Relaxed point defects in Cu2HfIn (Fm-3m)

Each is one defect in a periodic cell, named by the atoms that it adds and removes. Nearby atoms may have rearranged, and its site needn't be the most stable one. Unless it was free, the lattice is the bulk crystal's, which may come from another functional.

One Cu vacancy (Cu31Hf16In16), relaxed in r2SCAN:
63
Lattice="-6.3491 6.3491 -6.3491 6.3491 6.3491 -6.3491 6.3491 -6.3491 -6.3491" pbc="T T T"
In 3.173 3.173 -15.865
Hf 6.351 3.179 -15.874
Hf 3.179 6.351 -15.874
Cu 1.587 1.587 -14.268
Cu 4.765 4.765 -14.288
Cu 7.938 4.758 -14.282
Cu 4.758 7.938 -14.282
Hf 0.029 0.029 -12.669
In 3.147 0.027 -12.671
Hf 6.345 0.002 -12.697
In 9.532 0.002 -12.696
In 0.027 3.147 -12.671
Hf 3.145 3.145 -12.669
In 6.341 3.173 -12.696
Hf 0.002 6.345 -12.697
In 3.173 6.341 -12.696
In 0.002 9.532 -12.696
Cu 1.587 -1.57 -11.111
Cu -1.57 1.587 -11.111
Cu 4.745 1.587 -11.111
Cu 7.936 1.587 -11.111
Cu 1.587 4.745 -11.111
Cu 4.765 4.765 -11.113
Cu 1.587 7.936 -11.111
In 0.027 0.027 -9.551
Hf 3.145 0.029 -9.553
Hf 0.029 3.145 -9.553
In 3.147 3.147 -9.551
In 3.173 -3.167 -9.526
Hf 6.351 -3.176 -9.519
In 6.341 0.002 -9.526
In -3.167 3.173 -9.526
Hf 6.345 3.173 -9.525
In 0.002 6.341 -9.526
Hf 3.173 6.345 -9.525
Hf -3.176 6.351 -9.519
Cu 1.587 1.587 -7.953
Cu 4.765 -1.59 -7.934
Cu 7.938 -1.584 -7.94
Cu 4.765 1.585 -7.933
Cu 7.936 1.587 -7.936
Cu -1.59 4.765 -7.934
Cu 1.585 4.765 -7.933
Cu 4.759 4.759 -7.939
Cu 7.935 4.758 -7.94
Cu -1.584 7.938 -7.94
Cu 1.587 7.936 -7.936
Cu 4.758 7.935 -7.94
Hf 0.002 0.002 -6.354
In 3.173 0.002 -6.357
In 0.002 3.173 -6.357
Hf 3.173 3.173 -6.354
Hf 3.179 -3.176 -6.348
Hf -3.176 3.179 -6.348
Cu 1.587 -1.587 -4.762
Cu 4.758 -1.584 -4.76
Cu -1.587 1.587 -4.762
Cu 1.587 1.587 -4.762
Cu 4.762 1.587 -4.762
Cu -1.584 4.758 -4.76
Cu 1.587 4.762 -4.762
Cu 4.758 4.758 -4.764
In 0.002 0.002 -3.167
